Relaxed structures from a DFT study of these cases:
- a 2-atom Ru cluster on Si(100)-(2×1), with one OH and one H on each dimer, and every OH on the same side of the row
- a single Ru adatom on Si(100)-(2×1), with one OH and one H on each dimer, and every OH on the same side of the row
- a 3-atom Ru cluster on Si(100)-(2×1), with one OH and one H on each dimer, and every OH on the same side of the row

They can include metastable forms and reference structures, such as a clean host or a free molecule. Learned potentials proposed many of the starting structures, and made any amorphous part.

A slab (H24O4RuSi56), relaxed in r2SCAN+rVV10 with the first 32 atoms held:
85
Lattice="10.8715 0 0 0 10.8715 0 0 0 29.5" pbc="T T F"
H 0.806 0.806 2.006
H 6.239 0.804 2
H 1.912 1.912 2.006
H 7.35 1.914 2
H 3.524 3.524 2.006
H 8.957 3.522 2
H 4.63 4.63 2.006
H 10.068 4.632 2
H 0.804 6.239 2
H 6.242 6.242 2.006
H 7.348 7.348 2.006
H 1.914 7.35 2
H 3.522 8.957 2
H 8.959 8.959 2.006
H 4.632 10.068 2
H 10.066 10.066 2.006
Si 0 0 2.928
Si 5.436 0 2.928
Si 2.718 2.718 2.928
Si 8.154 2.718 2.928
Si 0 5.436 2.928
Si 5.436 5.436 2.928
Si 2.718 8.154 2.928
Si 8.154 8.154 2.928
Si 4.077 1.359 4.287
Si 9.513 1.359 4.287
Si 1.359 4.077 4.287
Si 6.795 4.077 4.287
Si 4.077 6.795 4.287
Si 9.513 6.795 4.287
Si 1.359 9.513 4.287
Si 6.795 9.513 4.287
Si 8.143 0.015 5.644
Si 5.435 2.711 5.64
Si 10.856 2.729 5.644
Si 8.161 5.436 5.64
Si 0.029 8.114 5.641
Si 2.758 10.844 5.64
Si 2.697 5.452 5.65
Si 5.418 8.177 5.651
Si 1.373 1.341 6.907
Si 9.534 9.501 6.91
Si 6.762 1.35 7.046
Si 4.059 4.074 6.955
Si 9.52 4.108 7.048
Si 6.797 6.814 6.953
Si 1.353 6.774 7.095
Si 4.094 9.52 7.097
Si 0.048 10.829 8.2
Si 2.702 2.681 8.26
Si 5.402 5.47 8.262
Si 8.19 8.169 8.258
Si 8.002 2.867 8.391
Si 5.459 0.006 8.512
Si 10.87 5.408 8.511
Si 2.733 8.135 8.478
Si 9.468 1.4 9.33
Si 9.469 6.882 9.744
Si 3.986 1.404 9.75
Si 1.388 3.916 9.76
Si 6.661 4.214 9.772
Si 4.136 6.739 9.779
Si 1.389 9.488 9.848
Si 6.936 9.469 9.755
Ru 10.696 0.181 10.638
Si 3.165 4.913 10.941
Si 4.891 3.221 10.96
Si 7.656 5.983 10.96
Si 5.949 7.695 10.968
Si 2.353 0.419 11.135
Si 10.435 8.525 11.131
Si 0.658 2.229 11.316
Si 8.634 10.21 11.257
H 5.271 2.859 12.359
H 8.029 5.593 12.352
H 2.91 0.004 12.451
O 2.545 5.242 12.461
H 10.836 7.97 12.453
O 5.507 8.164 12.496
O 7.773 10.359 12.681
O 0.509 2.974 12.776
H 0.99 3.809 12.873
H 6.071 8.856 12.868
H 3.075 5.791 13.047
H 8.282 10.723 13.414

A slab (H24O4RuSi56), relaxed in r2SCAN+rVV10 with the first 32 atoms held:
85
Lattice="10.8715 0 0 0 10.8715 0 0 0 29.5" pbc="T T F"
H 0.806 0.806 2.006
H 6.239 0.804 2
H 1.912 1.912 2.006
H 7.35 1.914 2
H 3.524 3.524 2.006
H 8.957 3.522 2
H 4.63 4.63 2.006
H 10.068 4.632 2
H 0.804 6.239 2
H 6.242 6.242 2.006
H 7.348 7.348 2.006
H 1.914 7.35 2
H 3.522 8.957 2
H 8.959 8.959 2.006
H 4.632 10.068 2
H 10.066 10.066 2.006
Si 0 0 2.928
Si 5.436 0 2.928
Si 2.718 2.718 2.928
Si 8.154 2.718 2.928
Si 0 5.436 2.928
Si 5.436 5.436 2.928
Si 2.718 8.154 2.928
Si 8.154 8.154 2.928
Si 4.077 1.359 4.287
Si 9.513 1.359 4.287
Si 1.359 4.077 4.287
Si 6.795 4.077 4.287
Si 4.077 6.795 4.287
Si 9.513 6.795 4.287
Si 1.359 9.513 4.287
Si 6.795 9.513 4.287
Si 8.128 0.019 5.641
Si 10.853 2.743 5.64
Si 0.011 8.139 5.628
Si 2.737 10.856 5.627
Si 5.458 2.708 5.651
Si 8.161 5.416 5.653
Si 2.714 5.452 5.653
Si 5.42 8.157 5.654
Si 1.371 1.364 6.913
Si 9.504 9.503 6.921
Si 4.12 4.103 6.974
Si 1.337 6.792 7.043
Si 6.769 6.756 6.979
Si 4.079 9.527 7.048
Si 6.785 1.352 7.07
Si 9.514 4.082 7.066
Si 10.859 0.017 8.216
Si 2.772 2.689 8.227
Si 8.175 8.107 8.241
Si 8.162 2.706 8.441
Si 5.277 5.594 8.371
Si 2.602 8.262 8.39
Si 0.011 5.432 8.454
Si 5.437 10.852 8.461
Si 9.586 1.289 9.705
Si 4.048 1.412 9.738
Si 1.452 3.979 9.651
Si 9.455 6.819 9.741
Si 6.893 9.429 9.681
Si 1.238 9.629 9.713
Si 3.872 6.988 9.814
Si 7.227 3.639 10.379
Ru 5.475 5.388 10.661
Si 2.216 0.515 10.932
Si 0.515 2.239 10.916
Si 3.098 5.035 10.931
Si 5.817 7.767 10.918
Si 10.355 8.648 10.934
Si 8.652 10.371 10.936
Si 5.162 2.99 11.095
Si 7.869 5.706 11.094
H 2.555 0.126 12.334
H 10.755 8.308 12.332
O 0.194 2.849 12.437
H 4.94 2.652 12.533
O 2.63 5.121 12.516
H 8.206 5.927 12.533
O 5.791 8.337 12.484
O 8.234 10.862 12.467
H 1.87 4.576 12.758
H 7.566 10.317 12.898
H 10.397 2.393 12.957
H 5.294 7.814 13.121

A slab (H24O4RuSi56), relaxed in PBEsol with the first 32 atoms held:
85
Lattice="10.8715 0 0 0 10.8715 0 0 0 29.5" pbc="T T F"
H 0.806 0.806 2.006
H 6.239 0.804 2
H 1.912 1.912 2.006
H 7.35 1.914 2
H 3.524 3.524 2.006
H 8.957 3.522 2
H 4.63 4.63 2.006
H 10.068 4.632 2
H 0.804 6.239 2
H 6.242 6.242 2.006
H 7.348 7.348 2.006
H 1.914 7.35 2
H 3.522 8.957 2
H 8.959 8.959 2.006
H 4.632 10.068 2
H 10.066 10.066 2.006
Si 0 0 2.928
Si 5.436 0 2.928
Si 2.718 2.718 2.928
Si 8.154 2.718 2.928
Si 0 5.436 2.928
Si 5.436 5.436 2.928
Si 2.718 8.154 2.928
Si 8.154 8.154 2.928
Si 4.077 1.359 4.287
Si 9.513 1.359 4.287
Si 1.359 4.077 4.287
Si 6.795 4.077 4.287
Si 4.077 6.795 4.287
Si 9.513 6.795 4.287
Si 1.359 9.513 4.287
Si 6.795 9.513 4.287
Si 8.144 0.016 5.641
Si 5.437 2.712 5.637
Si 10.854 2.729 5.641
Si 8.16 5.435 5.638
Si 2.697 5.452 5.647
Si 0.032 8.111 5.636
Si 5.418 8.177 5.649
Si 2.76 10.84 5.634
Si 1.372 1.339 6.894
Si 6.795 6.813 6.95
Si 9.539 9.503 6.897
Si 6.763 1.35 7.041
Si 4.062 4.078 6.952
Si 9.518 4.106 7.044
Si 1.352 6.77 7.088
Si 4.095 9.52 7.092
Si 2.704 2.678 8.243
Si 8.197 8.169 8.242
Si 0.072 10.809 8.189
Si 5.397 5.477 8.265
Si 7.988 2.879 8.387
Si 5.456 0.009 8.498
Si 10.867 5.409 8.499
Si 2.742 8.124 8.468
Si 9.468 1.395 9.295
Si 3.977 1.397 9.736
Si 1.374 3.904 9.729
Si 9.477 6.89 9.73
Si 6.94 9.478 9.722
Si 6.654 4.223 9.776
Si 4.135 6.742 9.792
Si 1.407 9.47 9.841
Ru 10.71 0.165 10.61
Si 4.875 3.218 10.94
Si 3.15 4.896 10.916
Si 7.659 5.999 10.941
Si 5.965 7.711 10.954
Si 2.339 0.423 11.122
Si 10.424 8.543 11.119
Si 8.63 10.219 11.221
Si 0.655 2.229 11.291
H 8.032 5.612 12.347
H 2.905 0.013 12.449
H 5.249 2.859 12.354
O 2.49 5.185 12.441
H 10.814 7.979 12.454
O 5.572 8.22 12.49
O 7.75 10.368 12.648
O 0.526 2.99 12.752
H 1.056 3.817 12.822
H 6.169 8.933 12.806
H 3.024 5.702 13.067
H 8.269 10.721 13.394

A slab (H24O4RuSi56), relaxed in rev-vdW-DF2 with the first 32 atoms held:
85
Lattice="10.8715 0 0 0 10.8715 0 0 0 29.5" pbc="T T F"
H 0.806 0.806 2.006
H 6.239 0.804 2
H 1.912 1.912 2.006
H 7.35 1.914 2
H 3.524 3.524 2.006
H 8.957 3.522 2
H 4.63 4.63 2.006
H 10.068 4.632 2
H 0.804 6.239 2
H 6.242 6.242 2.006
H 7.348 7.348 2.006
H 1.914 7.35 2
H 3.522 8.957 2
H 8.959 8.959 2.006
H 4.632 10.068 2
H 10.066 10.066 2.006
Si 0 0 2.928
Si 5.436 0 2.928
Si 2.718 2.718 2.928
Si 8.154 2.718 2.928
Si 0 5.436 2.928
Si 5.436 5.436 2.928
Si 2.718 8.154 2.928
Si 8.154 8.154 2.928
Si 4.077 1.359 4.287
Si 9.513 1.359 4.287
Si 1.359 4.077 4.287
Si 6.795 4.077 4.287
Si 4.077 6.795 4.287
Si 9.513 6.795 4.287
Si 1.359 9.513 4.287
Si 6.795 9.513 4.287
Si 5.433 2.712 5.65
Si 8.16 5.439 5.649
Si 2.758 10.844 5.649
Si 8.145 0.014 5.655
Si 10.857 2.728 5.655
Si 2.697 5.451 5.661
Si 0.028 8.114 5.65
Si 5.419 8.176 5.662
Si 1.376 1.341 6.928
Si 9.534 9.499 6.931
Si 4.057 4.073 6.978
Si 6.798 6.815 6.975
Si 6.76 1.349 7.061
Si 9.522 4.111 7.062
Si 1.351 6.771 7.112
Si 4.096 9.522 7.114
Si 0.065 10.813 8.227
Si 2.7 2.682 8.295
Si 5.402 5.471 8.292
Si 8.19 8.171 8.292
Si 7.993 2.876 8.408
Si 5.461 0.006 8.539
Si 10.87 5.406 8.539
Si 2.733 8.135 8.498
Si 9.472 1.402 9.336
Si 3.988 1.402 9.789
Si 1.38 3.913 9.804
Si 6.661 4.214 9.812
Si 4.131 6.743 9.813
Si 9.471 6.878 9.783
Si 6.935 9.473 9.797
Si 1.399 9.477 9.899
Ru 10.691 0.184 10.681
Si 4.891 3.219 11.01
Si 3.162 4.919 10.983
Si 7.657 5.982 11.01
Si 5.942 7.697 11.011
Si 2.358 0.419 11.187
Si 10.436 8.518 11.181
Si 8.625 10.214 11.315
Si 0.65 2.237 11.378
H 5.278 2.852 12.416
H 8.036 5.584 12.409
O 2.527 5.26 12.512
H 10.845 7.958 12.511
O 5.483 8.169 12.549
H 2.92 10.866 12.508
O 7.745 10.359 12.747
O 0.501 2.986 12.851
H 0.997 3.826 12.95
H 6.054 8.867 12.928
H 3.061 5.817 13.103
H 8.25 10.733 13.491

A slab (H24O4Ru2Si56), relaxed in r2SCAN+rVV10 with the first 32 atoms held:
86
Lattice="10.8715 0 0 0 10.8715 0 0 0 29.5" pbc="T T F"
H 0.806 0.806 2.006
H 6.239 0.804 2
H 1.912 1.912 2.006
H 7.35 1.914 2
H 3.524 3.524 2.006
H 8.957 3.522 2
H 4.63 4.63 2.006
H 10.068 4.632 2
H 0.804 6.239 2
H 6.242 6.242 2.006
H 7.348 7.348 2.006
H 1.914 7.35 2
H 3.522 8.957 2
H 8.959 8.959 2.006
H 4.632 10.068 2
H 10.066 10.066 2.006
Si 0 0 2.928
Si 5.436 0 2.928
Si 2.718 2.718 2.928
Si 8.154 2.718 2.928
Si 0 5.436 2.928
Si 5.436 5.436 2.928
Si 2.718 8.154 2.928
Si 8.154 8.154 2.928
Si 4.077 1.359 4.287
Si 9.513 1.359 4.287
Si 1.359 4.077 4.287
Si 6.795 4.077 4.287
Si 4.077 6.795 4.287
Si 9.513 6.795 4.287
Si 1.359 9.513 4.287
Si 6.795 9.513 4.287
Si 5.471 2.694 5.622
Si 8.13 5.439 5.626
Si 10.869 8.178 5.626
Si 2.742 10.837 5.623
Si 8.134 0.009 5.665
Si 10.863 2.74 5.66
Si 2.696 5.444 5.66
Si 5.427 8.174 5.665
Si 1.408 1.339 6.936
Si 4.099 4.027 6.935
Si 9.438 4.081 7.017
Si 6.797 6.801 6.99
Si 1.355 6.87 7.017
Si 9.507 9.512 6.99
Si 6.788 1.374 7.073
Si 4.065 9.52 7.074
Si 10.866 0.064 8.267
Si 2.999 2.438 8.268
Si 5.375 5.439 8.266
Si 10.761 5.546 8.274
Si 8.233 8.075 8.365
Si 8.095 2.767 8.47
Si 2.672 8.212 8.469
Si 5.465 10.845 8.46
Si 1.432 4.015 8.94
Si 9.574 1.409 9.713
Si 4.016 6.717 9.709
Si 6.648 4.166 9.76
Si 6.884 9.427 9.763
Si 1.269 9.656 9.755
Si 9.504 6.806 10.011
Si 4.315 1.126 10.203
Ru 2.587 2.846 10.583
Ru 0.382 5.053 10.64
Si 5.819 7.65 10.945
Si 7.543 5.941 11.039
Si 10.371 8.766 11.04
Si 8.648 10.479 10.971
Si 2.268 0.469 11.069
Si 0.212 2.695 11.06
Si 4.962 3.173 11.08
Si 2.74 5.218 11.1
H 2.149 0.072 12.504
O 8.193 0.092 12.49
H 5.362 3.284 12.513
H 7.771 5.535 12.46
O 5.179 7.992 12.451
H 10.787 8.527 12.456
O 10.492 2.292 12.583
O 3.033 5.714 12.653
H 8.75 0.8 12.842
H 3.584 6.501 12.77
H 5.71 8.521 13.053
H 0.184 2.567 13.315

A slab (H24O4Ru2Si56), relaxed in PBEsol with the first 32 atoms held:
86
Lattice="10.8715 0 0 0 10.8715 0 0 0 29.5" pbc="T T F"
H 0.806 0.806 2.006
H 6.239 0.804 2
H 1.912 1.912 2.006
H 7.35 1.914 2
H 3.524 3.524 2.006
H 8.957 3.522 2
H 4.63 4.63 2.006
H 10.068 4.632 2
H 0.804 6.239 2
H 6.242 6.242 2.006
H 7.348 7.348 2.006
H 1.914 7.35 2
H 3.522 8.957 2
H 8.959 8.959 2.006
H 4.632 10.068 2
H 10.066 10.066 2.006
Si 0 0 2.928
Si 5.436 0 2.928
Si 2.718 2.718 2.928
Si 8.154 2.718 2.928
Si 0 5.436 2.928
Si 5.436 5.436 2.928
Si 2.718 8.154 2.928
Si 8.154 8.154 2.928
Si 4.077 1.359 4.287
Si 9.513 1.359 4.287
Si 1.359 4.077 4.287
Si 6.795 4.077 4.287
Si 4.077 6.795 4.287
Si 9.513 6.795 4.287
Si 1.359 9.513 4.287
Si 6.795 9.513 4.287
Si 5.468 2.695 5.618
Si 8.127 5.444 5.621
Si 10.863 8.181 5.621
Si 2.741 10.84 5.619
Si 8.129 0.009 5.665
Si 10.863 2.743 5.657
Si 2.692 5.445 5.658
Si 5.428 8.178 5.664
Si 1.415 1.35 6.931
Si 4.086 4.019 6.93
Si 9.432 4.077 7.003
Si 6.803 6.81 6.989
Si 1.355 6.875 7.003
Si 9.497 9.505 6.989
Si 6.78 1.373 7.07
Si 4.066 9.527 7.07
Si 10.87 0.061 8.241
Si 5.377 5.435 8.239
Si 10.763 5.542 8.248
Si 3.074 2.361 8.263
Si 8.247 8.06 8.387
Si 8.093 2.763 8.455
Si 2.673 8.212 8.452
Si 5.46 10.849 8.467
Si 1.465 3.99 8.851
Si 9.58 1.402 9.679
Si 6.644 4.161 9.735
Si 4.013 6.704 9.675
Si 1.27 9.655 9.73
Si 6.884 9.428 9.776
Si 9.527 6.778 10.021
Si 4.317 1.118 10.233
Ru 2.581 2.847 10.552
Ru 0.404 5.035 10.577
Si 5.813 7.626 10.917
Si 2.22 0.496 11.043
Si 0.215 2.688 11.019
Si 7.539 5.933 11.012
Si 10.377 8.762 11.014
Si 8.67 10.48 10.959
Si 4.931 3.214 11.053
Si 2.752 5.207 11.073
H 7.74 5.52 12.448
O 5.125 7.909 12.43
H 10.805 8.546 12.442
H 2.078 0.09 12.486
O 8.297 0.144 12.49
O 10.473 2.284 12.548
H 5.336 3.35 12.494
O 3.068 5.716 12.624
H 3.66 6.497 12.71
H 8.905 0.865 12.768
H 5.668 8.369 13.092
H 0.162 2.573 13.291

A slab (H24O4Ru2Si56), relaxed in rev-vdW-DF2 with the first 32 atoms held:
86
Lattice="10.8715 0 0 0 10.8715 0 0 0 29.5" pbc="T T F"
H 0.806 0.806 2.006
H 6.239 0.804 2
H 1.912 1.912 2.006
H 7.35 1.914 2
H 3.524 3.524 2.006
H 8.957 3.522 2
H 4.63 4.63 2.006
H 10.068 4.632 2
H 0.804 6.239 2
H 6.242 6.242 2.006
H 7.348 7.348 2.006
H 1.914 7.35 2
H 3.522 8.957 2
H 8.959 8.959 2.006
H 4.632 10.068 2
H 10.066 10.066 2.006
Si 0 0 2.928
Si 5.436 0 2.928
Si 2.718 2.718 2.928
Si 8.154 2.718 2.928
Si 0 5.436 2.928
Si 5.436 5.436 2.928
Si 2.718 8.154 2.928
Si 8.154 8.154 2.928
Si 4.077 1.359 4.287
Si 9.513 1.359 4.287
Si 1.359 4.077 4.287
Si 6.795 4.077 4.287
Si 4.077 6.795 4.287
Si 9.513 6.795 4.287
Si 1.359 9.513 4.287
Si 6.795 9.513 4.287
Si 5.47 2.697 5.631
Si 8.128 5.44 5.635
Si 10.867 8.18 5.635
Si 2.739 10.838 5.633
Si 8.134 0.008 5.677
Si 10.866 2.739 5.671
Si 2.696 5.441 5.672
Si 5.428 8.174 5.676
Si 1.412 1.341 6.962
Si 4.095 4.021 6.961
Si 9.436 4.078 7.03
Si 6.797 6.8 7.011
Si 1.356 6.872 7.03
Si 9.506 9.51 7.012
Si 6.787 1.376 7.09
Si 4.062 9.52 7.091
Si 10.867 0.064 8.297
Si 3.04 2.396 8.308
Si 5.373 5.437 8.294
Si 10.756 5.55 8.288
Si 8.24 8.066 8.399
Si 8.096 2.767 8.496
Si 2.67 8.21 8.495
Si 5.459 10.851 8.483
Si 1.449 4.004 8.934
Si 9.573 1.41 9.749
Si 4.011 6.714 9.745
Si 6.65 4.164 9.795
Si 6.881 9.428 9.791
Si 1.27 9.653 9.791
Si 9.508 6.801 10.063
Si 4.344 1.096 10.294
Ru 2.588 2.845 10.627
Ru 0.386 5.054 10.657
Si 5.815 7.653 10.984
Si 8.64 10.48 11.013
Si 2.263 0.464 11.122
Si 0.204 2.697 11.105
Si 4.967 3.178 11.132
Si 7.54 5.938 11.089
Si 10.372 8.768 11.09
Si 2.743 5.224 11.154
O 8.168 0.1 12.54
H 7.762 5.522 12.519
O 5.152 7.996 12.5
H 10.798 8.534 12.514
H 2.14 0.048 12.563
O 10.465 2.294 12.64
H 5.383 3.297 12.571
O 3.042 5.721 12.721
H 3.603 6.514 12.839
H 8.745 0.8 12.905
H 5.682 8.531 13.114
H 0.138 2.602 13.386

A slab (H24O4Ru3Si56), relaxed in r2SCAN+rVV10 with the first 32 atoms held:
87
Lattice="10.8715 0 0 0 10.8715 0 0 0 29.5" pbc="T T F"
H 0.806 0.806 2.006
H 6.239 0.804 2
H 1.912 1.912 2.006
H 7.35 1.914 2
H 3.524 3.524 2.006
H 8.957 3.522 2
H 4.63 4.63 2.006
H 10.068 4.632 2
H 0.804 6.239 2
H 6.242 6.242 2.006
H 7.348 7.348 2.006
H 1.914 7.35 2
H 3.522 8.957 2
H 8.959 8.959 2.006
H 4.632 10.068 2
H 10.066 10.066 2.006
Si 0 0 2.928
Si 5.436 0 2.928
Si 2.718 2.718 2.928
Si 8.154 2.718 2.928
Si 0 5.436 2.928
Si 5.436 5.436 2.928
Si 2.718 8.154 2.928
Si 8.154 8.154 2.928
Si 4.077 1.359 4.287
Si 9.513 1.359 4.287
Si 1.359 4.077 4.287
Si 6.795 4.077 4.287
Si 4.077 6.795 4.287
Si 9.513 6.795 4.287
Si 1.359 9.513 4.287
Si 6.795 9.513 4.287
Si 8.165 0.007 5.646
Si 5.432 2.735 5.616
Si 8.198 5.398 5.635
Si 10.858 8.149 5.63
Si 2.729 10.858 5.638
Si 10.859 2.711 5.676
Si 2.702 5.47 5.668
Si 5.417 8.154 5.66
Si 6.807 6.731 6.933
Si 1.344 1.301 6.983
Si 6.859 1.462 6.975
Si 4.074 4.074 6.962
Si 9.496 9.481 6.978
Si 4.107 9.571 7.036
Si 9.533 4.088 7.091
Si 1.274 6.782 7.059
Si 2.685 2.72 8.256
Si 5.583 5.267 8.292
Si 8.083 8.139 8.277
Si 5.526 0.23 8.356
Si 2.489 8.29 8.376
Si 0.048 10.737 8.359
Si 8.22 2.686 8.472
Si 10.819 5.455 8.533
Si 4.497 7.176 9.074
Ru 4.363 9.451 9.518
Si 6.747 9.513 9.624
Si 4.017 1.48 9.717
Si 1.359 3.973 9.715
Si 9.556 1.18 9.794
Si 9.318 6.849 9.781
Si 6.891 3.934 10.059
Si 1.31 9.463 10.078
Ru 2.798 7.311 10.608
Ru 5.173 5.682 10.661
Si 2.253 0.542 11.005
Si 0.463 2.194 10.968
Si 4.906 3.195 11.038
Si 8.467 10.321 11.004
Si 7.535 5.947 11.064
Si 10.203 8.597 11.09
Si 2.845 5.026 11.2
Si 4.934 8.038 11.352
H 2.664 0.286 12.417
O 0.025 2.652 12.498
H 5.016 2.789 12.47
H 7.955 5.914 12.498
H 10.454 8.187 12.505
O 7.846 10.738 12.493
O 2.312 4.495 12.713
O 5.5 8.521 12.816
H 0.655 3.284 12.879
H 5.961 9.368 12.863
H 8.373 0.445 13.052
H 2.816 4.827 13.463

A slab (H24O4Ru3Si56), relaxed in r2SCAN+rVV10 with the first 32 atoms held:
87
Lattice="10.8715 0 0 0 10.8715 0 0 0 29.5" pbc="T T F"
H 0.806 0.806 2.006
H 6.239 0.804 2
H 1.912 1.912 2.006
H 7.35 1.914 2
H 3.524 3.524 2.006
H 8.957 3.522 2
H 4.63 4.63 2.006
H 10.068 4.632 2
H 0.804 6.239 2
H 6.242 6.242 2.006
H 7.348 7.348 2.006
H 1.914 7.35 2
H 3.522 8.957 2
H 8.959 8.959 2.006
H 4.632 10.068 2
H 10.066 10.066 2.006
Si 0 0 2.928
Si 5.436 0 2.928
Si 2.718 2.718 2.928
Si 8.154 2.718 2.928
Si 0 5.436 2.928
Si 5.436 5.436 2.928
Si 2.718 8.154 2.928
Si 8.154 8.154 2.928
Si 4.077 1.359 4.287
Si 9.513 1.359 4.287
Si 1.359 4.077 4.287
Si 6.795 4.077 4.287
Si 4.077 6.795 4.287
Si 9.513 6.795 4.287
Si 1.359 9.513 4.287
Si 6.795 9.513 4.287
Si 2.717 0.003 5.631
Si 5.443 2.717 5.628
Si 8.199 5.404 5.637
Si 10.853 8.146 5.618
Si 8.172 10.867 5.648
Si 10.855 2.717 5.68
Si 2.695 5.47 5.652
Si 5.42 8.162 5.654
Si 4.069 4.085 6.941
Si 6.811 6.756 6.931
Si 1.349 1.315 6.996
Si 6.876 1.429 7.004
Si 1.258 6.774 7.032
Si 9.517 9.481 6.987
Si 4.106 9.59 7.027
Si 9.533 4.095 7.108
Si 2.678 2.765 8.261
Si 5.609 5.24 8.253
Si 8.096 8.151 8.294
Si 2.526 8.279 8.298
Si 5.423 0.263 8.353
Si 0.107 10.701 8.366
Si 8.233 2.669 8.485
Si 10.816 5.483 8.553
Si 4.631 7.208 9.049
Ru 4.458 9.405 9.592
Si 4 1.542 9.735
Si 1.378 4.021 9.748
Si 6.772 9.494 9.702
Si 9.604 1.173 9.761
Si 9.297 6.854 9.81
Si 6.859 3.996 9.938
Si 1.367 9.43 10.099
Ru 2.761 7.262 10.384
Ru 5.153 5.706 10.659
Si 2.257 0.547 11.005
Si 0.48 2.209 10.966
Si 8.525 10.349 11.022
Si 4.95 3.185 11.091
Si 7.562 5.907 11.115
Si 10.223 8.611 11.08
Si 3.002 4.903 11.225
Si 4.813 7.944 11.428
H 2.689 0.315 12.417
H 5.289 2.627 12.434
H 8.139 5.543 12.445
O 0.016 2.643 12.496
H 10.478 8.21 12.498
O 7.997 10.85 12.513
O 2.289 4.694 12.735
H 0.599 3.307 12.894
O 5.18 8.439 12.949
H 8.525 0.65 12.955
H 5.45 9.358 13.052
H 2.8 5.038 13.475

A slab (H24O4Ru3Si56), relaxed in PBEsol with the first 32 atoms held:
87
Lattice="10.8715 0 0 0 10.8715 0 0 0 29.5" pbc="T T F"
H 0.806 0.806 2.006
H 6.239 0.804 2
H 1.912 1.912 2.006
H 7.35 1.914 2
H 3.524 3.524 2.006
H 8.957 3.522 2
H 4.63 4.63 2.006
H 10.068 4.632 2
H 0.804 6.239 2
H 6.242 6.242 2.006
H 7.348 7.348 2.006
H 1.914 7.35 2
H 3.522 8.957 2
H 8.959 8.959 2.006
H 4.632 10.068 2
H 10.066 10.066 2.006
Si 0 0 2.928
Si 5.436 0 2.928
Si 2.718 2.718 2.928
Si 8.154 2.718 2.928
Si 0 5.436 2.928
Si 5.436 5.436 2.928
Si 2.718 8.154 2.928
Si 8.154 8.154 2.928
Si 4.077 1.359 4.287
Si 9.513 1.359 4.287
Si 1.359 4.077 4.287
Si 6.795 4.077 4.287
Si 4.077 6.795 4.287
Si 9.513 6.795 4.287
Si 1.359 9.513 4.287
Si 6.795 9.513 4.287
Si 2.719 0.002 5.625
Si 5.445 2.715 5.622
Si 8.197 5.404 5.633
Si 2.692 5.474 5.649
Si 10.846 8.15 5.616
Si 5.414 8.166 5.65
Si 8.178 10.869 5.647
Si 10.856 2.712 5.679
Si 4.061 4.074 6.923
Si 6.796 6.755 6.923
Si 1.338 1.292 6.993
Si 6.892 1.445 6.996
Si 1.243 6.766 7.024
Si 9.513 9.482 6.992
Si 4.123 9.611 7.019
Si 9.531 4.094 7.099
Si 2.685 2.737 8.237
Si 5.628 5.197 8.226
Si 2.495 8.325 8.236
Si 8.074 8.158 8.284
Si 5.477 0.261 8.356
Si 0.139 10.656 8.386
Si 8.254 2.669 8.492
Si 10.809 5.473 8.542
Si 4.656 7.247 8.956
Ru 4.405 9.444 9.562
Si 4.023 1.526 9.707
Si 1.373 3.994 9.703
Si 6.745 9.454 9.733
Si 9.618 1.148 9.771
Si 9.284 6.849 9.775
Si 6.865 3.995 9.955
Si 1.41 9.37 10.133
Ru 2.764 7.245 10.289
Ru 5.129 5.697 10.572
Si 0.519 2.18 10.947
Si 2.291 0.514 10.974
Si 8.524 10.32 11.012
Si 4.916 3.213 11.058
Si 7.485 6.007 11.062
Si 10.219 8.588 11.053
Si 2.956 4.934 11.168
Si 4.784 7.943 11.369
H 2.721 0.315 12.403
H 5.214 2.683 12.434
O 0.139 2.659 12.494
H 8.004 5.744 12.452
H 10.447 8.169 12.482
O 8.009 10.797 12.525
O 2.258 4.681 12.691
H 0.759 3.357 12.81
O 5.115 8.378 12.926
H 8.565 0.584 12.976
H 5.453 9.283 13.05
H 2.76 5.051 13.438

A slab (H24O4Ru3Si56), relaxed in rev-vdW-DF2 with the first 32 atoms held:
87
Lattice="10.8715 0 0 0 10.8715 0 0 0 29.5" pbc="T T F"
H 0.806 0.806 2.006
H 6.239 0.804 2
H 1.912 1.912 2.006
H 7.35 1.914 2
H 3.524 3.524 2.006
H 8.957 3.522 2
H 4.63 4.63 2.006
H 10.068 4.632 2
H 0.804 6.239 2
H 6.242 6.242 2.006
H 7.348 7.348 2.006
H 1.914 7.35 2
H 3.522 8.957 2
H 8.959 8.959 2.006
H 4.632 10.068 2
H 10.066 10.066 2.006
Si 0 0 2.928
Si 5.436 0 2.928
Si 2.718 2.718 2.928
Si 8.154 2.718 2.928
Si 0 5.436 2.928
Si 5.436 5.436 2.928
Si 2.718 8.154 2.928
Si 8.154 8.154 2.928
Si 4.077 1.359 4.287
Si 9.513 1.359 4.287
Si 1.359 4.077 4.287
Si 6.795 4.077 4.287
Si 4.077 6.795 4.287
Si 9.513 6.795 4.287
Si 1.359 9.513 4.287
Si 6.795 9.513 4.287
Si 2.713 0.008 5.638
Si 5.44 2.72 5.639
Si 8.2 5.403 5.647
Si 10.852 8.147 5.626
Si 10.857 2.716 5.691
Si 2.7 5.467 5.662
Si 5.419 8.159 5.67
Si 8.175 10.863 5.656
Si 1.347 1.314 7.021
Si 6.883 1.434 7.012
Si 4.07 4.085 6.968
Si 1.257 6.77 7.043
Si 6.811 6.751 6.954
Si 9.518 9.479 7.009
Si 4.105 9.601 7.04
Si 9.539 4.099 7.126
Si 2.679 2.762 8.294
Si 5.628 5.217 8.291
Si 8.094 8.15 8.324
Si 2.509 8.296 8.309
Si 5.427 0.272 8.372
Si 0.118 10.687 8.399
Si 8.242 2.665 8.505
Si 10.821 5.489 8.582
Si 4.641 7.212 9.069
Ru 4.447 9.42 9.635
Si 6.772 9.497 9.736
Si 9.602 1.164 9.792
Si 4.006 1.54 9.775
Si 1.376 4.022 9.786
Si 9.3 6.854 9.846
Si 6.877 3.984 9.992
Si 1.369 9.422 10.159
Ru 2.753 7.263 10.403
Ru 5.153 5.716 10.713
Si 0.473 2.206 11.006
Si 2.262 0.545 11.056
Si 4.955 3.182 11.143
Si 10.222 8.604 11.138
Si 8.521 10.348 11.071
Si 7.571 5.912 11.169
Si 2.989 4.915 11.272
Si 4.789 7.964 11.492
H 2.697 0.318 12.478
H 5.303 2.614 12.49
O 10.863 2.645 12.546
H 8.17 5.526 12.495
H 10.473 8.191 12.563
O 7.969 10.861 12.565
O 2.27 4.683 12.794
H 8.505 0.663 13.019
H 0.584 3.314 12.95
O 5.149 8.45 13.034
H 5.436 9.375 13.146
H 2.774 5.042 13.545
